Relaxed point defects in Sn2GeSi (I-42d)

Each is one defect in a periodic cell, named by the atoms that it adds and removes. Nearby atoms may have rearranged, and its site needn't be the most stable one. Unless it was free, the lattice is the bulk crystal's, which may come from another functional.

Cr in place of one Sn atom (CrGe12Si12Sn23, charge +2, atomic moments summing to 2.1 μB), loosely relaxed in r2SCAN:
48
Lattice="3.0347 -9.1042 -6.0695 3.0347 9.1042 -6.0695 9.1042 -3.0347 6.0695" pbc="T T T"
Ge 6.067 -3.044 -9.063
Sn 4.553 -4.626 -7.579
Sn 7.589 -1.447 -7.627
Sn 4.577 1.503 -7.632
Ge 9.083 -3.045 -6.059
Si 6.056 0.001 -6.066
Si 12.118 0.003 -6.073
Ge 3.043 3.047 -6.059
Ge 3.159 -9.003 -5.957
Si 5.975 -6.192 -5.968
Sn 7.521 -4.591 -4.576
Sn 13.657 -4.516 -4.583
Sn 4.585 -1.535 -4.576
Sn 10.647 -1.526 -4.569
Sn 7.533 1.529 -4.575
Sn 4.59 4.574 -4.571
Cr 4.572 -7.558 -4.504
Si 5.998 -9.034 -3.134
Ge 3.086 -6.105 -3.129
Ge 9.098 -6.083 -3.036
Si 6.071 -3.047 -3.042
Si 12.138 -3.037 -3.013
Ge 3.048 -0.014 -3.039
Ge 9.087 0.01 -3.019
Si 6.048 3.042 -3.004
Sn 10.652 -10.592 -1.477
Sn 7.551 -7.64 -1.539
Sn 4.534 -4.531 -1.546
Sn 10.618 -4.532 -1.541
Sn 7.59 -1.568 -1.539
Sn 1.517 -1.525 -1.49
Sn 4.528 1.541 -1.514
Sn 10.627 1.561 -1.546
Sn 7.594 4.525 -1.542
Ge 6.063 -6.058 -0.011
Ge 12.136 -6.086 -0.001
Si 3.047 -3.028 -0.009
Si 9.112 -3.042 0.001
Ge 6.081 0.004 0.001
Si 9.117 3.048 0.014
Sn 10.568 -7.591 1.516
Sn 7.61 -4.552 1.51
Sn 4.503 -1.498 1.511
Sn 10.601 -1.532 1.501
Sn 7.642 1.513 1.504
Si 9.113 -0.013 3.031
Si 9.112 -6.039 3.055
Ge 6.082 -3.007 3.051

Cr in place of one Sn atom (CrGe12Si12Sn23, atomic moments summing to 2.1 μB), loosely relaxed in r2SCAN:
48
Lattice="3.0347 -9.1042 -6.0695 3.0347 9.1042 -6.0695 9.1042 -3.0347 6.0695" pbc="T T T"
Ge 6.063 -3.041 -9.096
Sn 4.558 -4.615 -7.554
Sn 7.594 -1.465 -7.608
Sn 4.572 1.493 -7.614
Ge 9.088 -3.046 -6.081
Si 6.067 0 -6.09
Si 12.119 -0.003 -6.079
Ge 3.049 3.039 -6.083
Ge 3.13 -9.02 -5.976
Si 5.977 -6.169 -5.977
Sn 13.645 -4.536 -4.556
Sn 4.589 -1.521 -4.558
Cr 4.57 -7.58 -4.54
Sn 7.527 -4.579 -4.547
Sn 10.646 -1.525 -4.55
Sn 7.534 1.518 -4.549
Sn 4.586 4.562 -4.546
Si 5.987 -9.032 -3.137
Ge 3.103 -6.134 -3.14
Ge 9.102 -6.069 -3.032
Si 6.071 -3.035 -3.042
Si 12.141 -3.035 -3.047
Ge 3.049 0 -3.034
Ge 9.1 0.002 -3.046
Si 6.053 3.039 -3.027
Sn 4.537 -4.529 -1.551
Sn 10.645 -10.584 -1.494
Sn 7.556 -7.636 -1.545
Sn 10.624 -4.513 -1.516
Sn 7.589 -1.553 -1.515
Sn 1.519 -1.529 -1.5
Sn 4.528 1.559 -1.484
Sn 10.624 1.553 -1.52
Sn 7.588 4.513 -1.515
Ge 6.056 -6.067 -0.012
Ge 12.136 -6.071 -0.008
Si 3.036 -3.037 -0.012
Si 9.109 -3.032 -0.002
Ge 6.082 0.009 -0.005
Si 9.119 3.039 -0.011
Sn 10.585 -7.595 1.509
Sn 7.615 -4.552 1.505
Sn 4.503 -1.493 1.502
Sn 10.598 -1.519 1.521
Sn 7.633 1.528 1.527
Si 9.109 -6.057 3.047
Ge 6.071 -3.02 3.044
Si 9.112 0.002 3.034

Cr in place of one Sn atom (CrGe12Si12Sn23, charge -2, atomic moments summing to 3.1 μB), loosely relaxed in r2SCAN:
48
Lattice="3.0347 -9.1042 -6.0695 3.0347 9.1042 -6.0695 9.1042 -3.0347 6.0695" pbc="T T T"
Ge 6.06 -2.992 -9.117
Sn 4.603 -4.608 -7.585
Sn 7.621 -1.447 -7.598
Sn 4.569 1.501 -7.584
Ge 3.045 -3.068 -6.075
Ge 9.104 -3.026 -6.059
Si 6.065 -0.009 -6.069
Ge 3.118 -8.993 -5.989
Si 6.005 -6.15 -6.023
Cr 4.61 -7.577 -4.586
Sn 7.526 -4.585 -4.599
Sn 13.642 -4.516 -4.61
Sn 7.558 1.522 -4.562
Sn 4.58 4.583 -4.553
Sn 4.584 -1.531 -4.545
Sn 10.68 -1.517 -4.547
Si 5.953 -8.945 -3.072
Ge 3.174 -6.221 -3.077
Si 6.074 3.046 -3.061
Ge 9.083 -6.074 -3.043
Si 6.065 -3.071 -3.044
Si 12.16 -3.045 -3.031
Ge 3.031 -0.009 -3.027
Ge 9.103 -0.007 -3.038
Sn 10.631 -10.627 -1.502
Sn 7.585 -7.655 -1.512
Sn 4.508 -4.537 -1.524
Sn 10.627 -4.537 -1.522
Sn 7.566 -1.568 -1.519
Sn 1.455 -1.525 -1.497
Sn 4.532 1.599 -1.523
Sn 10.617 1.557 -1.512
Sn 7.581 4.528 -1.522
Si 9.138 -9.104 0
Ge 6.081 -6.061 -0.02
Si 3.018 -3.002 -0.021
Si 9.106 -3.043 -0.007
Ge 6.039 0.003 -0.02
Ge 12.133 0 0.008
Si 9.094 3.035 -0.002
Sn 7.61 -4.557 1.522
Sn 10.576 -1.519 1.533
Sn 4.43 -1.441 1.538
Sn 7.609 1.506 1.514
Sn 10.656 -7.659 1.564
Si 9.124 -6.092 3.02
Ge 6.038 -3 3.004
Si 9.094 0.001 3.046

Cr in place of one Sn atom (CrGe12Si12Sn23, charge -4, atomic moments summing to 3.2 μB), loosely relaxed in r2SCAN:
48
Lattice="3.0347 -9.1042 -6.0695 3.0347 9.1042 -6.0695 9.1042 -3.0347 6.0695" pbc="T T T"
Ge 6.052 -2.985 -9.108
Sn 4.627 -4.617 -7.556
Sn 7.651 -1.434 -7.617
Sn 4.585 1.532 -7.597
Ge 9.097 -3.028 -6.06
Si 6.065 -0.013 -6.1
Ge 3.173 -8.977 -5.968
Si 6.014 -6.171 -6.006
Ge 3.042 -3.083 -6.05
Cr 4.612 -7.528 -4.564
Sn 7.532 -4.586 -4.589
Sn 13.663 -4.501 -4.615
Sn 7.549 1.523 -4.578
Sn 4.598 -1.521 -4.545
Sn 10.688 -1.524 -4.54
Sn 4.579 4.593 -4.545
Si 5.958 -8.98 -3.152
Ge 3.116 -6.166 -3.148
Si 6.075 3.039 -3.077
Si 12.098 3.038 -3.061
Ge 9.09 -6.074 -3.018
Si 6.07 -3.069 -3.035
Si 12.175 -3.044 -3.031
Ge 3.041 -0.011 -3.003
Ge 9.102 -0.006 -3.046
Sn 10.642 -10.654 -1.486
Sn 7.565 -7.716 -1.549
Sn 4.465 -4.544 -1.548
Sn 10.659 -4.53 -1.509
Sn 7.586 -1.57 -1.511
Sn 1.432 -1.545 -1.493
Sn 4.555 1.612 -1.508
Sn 10.611 1.567 -1.497
Sn 7.579 4.521 -1.519
Ge 6.061 -6.086 -0.07
Si 9.131 -9.114 -0.005
Si 3.02 -3.006 -0.022
Si 9.124 -3.042 0.005
Ge 6.056 -0.003 -0.004
Ge 12.128 -0.007 0.008
Si 9.094 3.042 0.007
Sn 7.575 -4.562 1.493
Sn 4.439 -1.475 1.548
Sn 7.628 1.515 1.532
Sn 10.572 -7.626 1.586
Sn 10.581 -1.509 1.56
Ge 6.039 -3.014 3.002
Si 9.099 0.006 3.075

Cr in place of one Sn atom (CrGe12Si12Sn23, charge -3, atomic moments summing to 3.6 μB), relaxed in r2SCAN:
48
Lattice="3.0347 -9.1042 -6.0695 3.0347 9.1042 -6.0695 9.1042 -3.0347 6.0695" pbc="T T T"
Ge 6.051 -2.995 -9.111
Sn 4.612 -4.616 -7.563
Sn 7.647 -1.454 -7.619
Sn 4.591 1.534 -7.614
Ge 3.037 -3.069 -6.064
Ge 9.1 -3.038 -6.052
Si 6.075 -0.006 -6.099
Ge 3.164 -8.983 -5.959
Si 5.987 -6.175 -6.004
Sn 7.515 -4.595 -4.599
Sn 13.653 -4.508 -4.617
Sn 4.587 -1.516 -4.555
Sn 10.688 -1.52 -4.557
Sn 7.56 1.525 -4.58
Sn 4.581 4.586 -4.555
Cr 4.617 -7.556 -4.548
Si 5.975 -8.992 -3.125
Ge 3.133 -6.155 -3.148
Si 6.073 3.036 -3.065
Ge 9.074 -6.079 -3.032
Si 6.059 -3.07 -3.045
Si 12.17 -3.039 -3.031
Ge 3.032 -0.009 -3.015
Ge 9.104 -0.008 -3.047
Sn 10.65 -10.65 -1.475
Sn 7.573 -7.702 -1.534
Sn 4.478 -4.539 -1.538
Sn 10.637 -4.536 -1.522
Sn 7.569 -1.568 -1.521
Sn 1.445 -1.53 -1.482
Sn 4.533 1.604 -1.506
Sn 10.612 1.559 -1.51
Sn 7.582 4.52 -1.521
Ge 6.078 -6.07 -0.056
Si 9.151 -9.097 0.002
Si 3.035 -2.996 -0.015
Si 9.112 -3.04 -0.004
Ge 6.041 -0.006 -0.009
Ge 12.135 -0.008 0.004
Si 9.091 3.032 0.009
Sn 7.592 -4.553 1.51
Sn 10.574 -1.51 1.548
Sn 7.608 1.503 1.527
Sn 10.598 -7.609 1.589
Sn 4.457 -1.473 1.565
Si 9.085 -6.058 3.016
Ge 6.054 -3.01 3.014
Si 9.089 0.002 3.07

Cr in place of one Sn atom (CrGe12Si12Sn23, charge -1, atomic moments summing to 2.6 μB), loosely relaxed in r2SCAN:
48
Lattice="3.0347 -9.1042 -6.0695 3.0347 9.1042 -6.0695 9.1042 -3.0347 6.0695" pbc="T T T"
Ge 6.072 -2.994 -9.12
Si 8.971 0.1 -9.132
Ge 6.165 2.896 -9.123
Sn 4.571 -4.586 -7.617
Sn 7.605 -1.477 -7.569
Sn 4.55 1.491 -7.566
Si 5.952 -6.185 -6.102
Si 6.062 -0.013 -6.066
Si 12.135 -0.018 -6.057
Ge 3.031 3.042 -6.056
Ge 3.19 -8.95 -6.011
Ge 9.071 -3.072 -6.047
Sn 7.475 -4.635 -4.577
Sn 13.691 -4.472 -4.594
Sn 4.579 -1.546 -4.559
Sn 7.552 1.515 -4.558
Cr 4.624 -7.537 -4.535
Sn 10.648 -1.542 -4.534
Sn 4.587 4.578 -4.548
Ge 3.046 -0.006 -3.055
Si 6.087 3.053 -3.056
Ge 9.08 -6.089 -3.046
Si 6.053 -3.071 -3.043
Si 12.154 -3.045 -3.032
Ge 9.099 -0.003 -3.032
Sn 10.646 -10.583 -1.499
Sn 7.568 -7.654 -1.518
Sn 4.517 -4.54 -1.517
Sn 10.616 -4.539 -1.526
Sn 7.567 -1.567 -1.521
Sn 1.509 -1.521 -1.508
Sn 4.547 1.581 -1.546
Sn 10.628 1.561 -1.514
Sn 7.59 4.531 -1.514
Ge 6.077 -6.066 -0.007
Ge 12.131 -6.105 -0.012
Si 3.032 -3.01 -0.006
Si 9.105 -3.041 -0.011
Ge 6.054 0.016 -0.021
Si 9.136 3.069 -0.007
Sn 7.616 -4.554 1.521
Sn 10.575 -1.519 1.524
Sn 4.458 -1.445 1.534
Sn 7.628 1.537 1.496
Sn 10.633 -7.655 1.554
Si 9.13 -6.074 3.035
Ge 6.06 -2.997 3.03
Si 9.092 0.014 3.018
